Relaxed structures: Pm-3m FeRh(110) on F-43m ZnS(110)

3 cells of FeRh(110) on 2 of ZnS(110), with [1-11] along [001]; the film is strained by +3.9% and +3.9% in the plane and −4.3% along its normal. The learned potential PET-MAD placed the film on the substrate, for up to three pairs of terminations. DFT then relaxed up to 6 Å on each side of the interface, with the rest of the substrate held and the rest of the film rigid, and the same atoms of each slab alone.

The interface (18 Fe, 18 Rh, 20 S and 20 Zn atoms), relaxed in r2SCAN+rVV10:
76
Lattice="0 5.3705 0 -7.595 0 0 0 0 43.2" pbc="T T F"
S -3.799 4.121 6.888
S -0.002 4.121 6.888
Zn -5.699 3.067 7.453
Zn -1.902 3.067 7.453
Zn -7.593 5.366 8.828
Zn -3.796 5.366 8.828
S -5.695 1.343 8.93
S -1.898 1.343 8.93
Zn -5.695 2.696 10.836
Zn -1.898 2.696 10.836
S -7.594 4.047 10.787
S -3.796 4.047 10.787
Zn -3.798 0 12.707
Zn 0 0 12.707
S -5.696 1.343 12.707
S -1.899 1.343 12.707
Zn -5.696 2.685 14.605
Zn -1.899 2.685 14.605
S -3.798 4.028 14.605
S 0 4.028 14.605
Zn -3.798 0 16.504
Zn 0 0 16.504
S -5.696 1.343 16.504
S -1.899 1.343 16.504
Zn -5.696 2.685 18.403
Zn -1.899 2.685 18.403
S -3.798 4.028 18.403
S 0 4.028 18.403
Zn -3.807 0 20.295
Zn 0.001 0.018 20.293
S -5.695 1.349 20.334
S -1.908 1.327 20.279
Zn -5.707 2.673 22.244
Zn -1.903 2.655 22.169
S -3.803 4.012 22.171
S -0.009 4.009 22.155
S -1.884 1.367 24.095
Zn -3.6 5.128 24.155
Zn -0.177 4.875 24.252
S -5.703 1.798 24.421
Fe -4.061 1.553 26.079
Fe -6.594 3.286 26.059
Rh -6.636 0.538 26.239
Rh -1.51 2.578 26.168
Fe -1.672 5.181 26.228
Rh -4.15 4.196 26.355
Rh -2.867 0.674 28.229
Fe -0.334 1.54 28.162
Rh -5.389 2.393 28.217
Fe -2.804 3.307 28.208
Rh -0.279 4.21 28.186
Fe -5.389 5.117 28.246
Fe -6.647 3.313 30.241
Fe -1.579 5.1 30.233
Rh -6.666 0.63 30.265
Fe -4.122 1.537 30.261
Rh -1.571 2.419 30.262
Rh -4.11 4.206 30.264
Rh -2.851 0.63 32.297
Fe -0.319 1.525 32.297
Rh -5.383 2.42 32.297
Fe -2.851 3.316 32.297
Rh -0.319 4.211 32.297
Fe -5.383 5.106 32.297
Rh -6.649 0.63 34.317
Fe -4.117 1.525 34.317
Rh -1.585 2.42 34.317
Fe -6.649 3.316 34.317
Rh -4.117 4.211 34.317
Fe -1.585 5.106 34.317
Rh -2.851 0.63 36.337
Fe -0.319 1.525 36.337
Rh -5.383 2.42 36.337
Fe -2.851 3.316 36.337
Rh -0.319 4.211 36.337
Fe -5.383 5.106 36.337

The strained slab of Pm-3m FeRh(110) alone (18 Fe and 18 Rh atoms), relaxed in r2SCAN+rVV10:
36
Lattice="0 5.3705 0 -7.595 0 0 0 0 24" pbc="T T F"
Fe -4.112 1.611 6.863
Fe -6.644 3.402 6.863
Fe -1.581 5.192 6.863
Rh -6.644 0.718 6.991
Rh -1.58 2.508 6.991
Rh -4.112 4.298 6.991
Rh -2.852 0.709 8.93
Fe -0.322 1.603 8.898
Rh -5.384 2.499 8.93
Fe -2.853 3.393 8.898
Rh -0.32 4.289 8.93
Fe -5.385 5.183 8.898
Rh -6.65 0.708 10.974
Fe -4.119 1.603 10.966
Rh -1.587 2.498 10.974
Fe -6.65 3.393 10.966
Rh -4.119 4.288 10.974
Fe -1.587 5.183 10.966
Rh -2.853 0.708 13.01
Fe -0.321 1.603 13.01
Rh -5.385 2.498 13.01
Fe -2.853 3.393 13.01
Rh -0.321 4.288 13.01
Fe -5.385 5.183 13.01
Rh -6.651 0.708 15.03
Fe -4.119 1.603 15.03
Rh -1.587 2.498 15.03
Fe -6.651 3.393 15.03
Rh -4.119 4.288 15.03
Fe -1.587 5.183 15.03
Rh -2.853 0.708 17.05
Fe -0.321 1.603 17.05
Rh -5.385 2.498 17.05
Fe -2.853 3.393 17.05
Rh -0.321 4.288 17.05
Fe -5.385 5.183 17.05
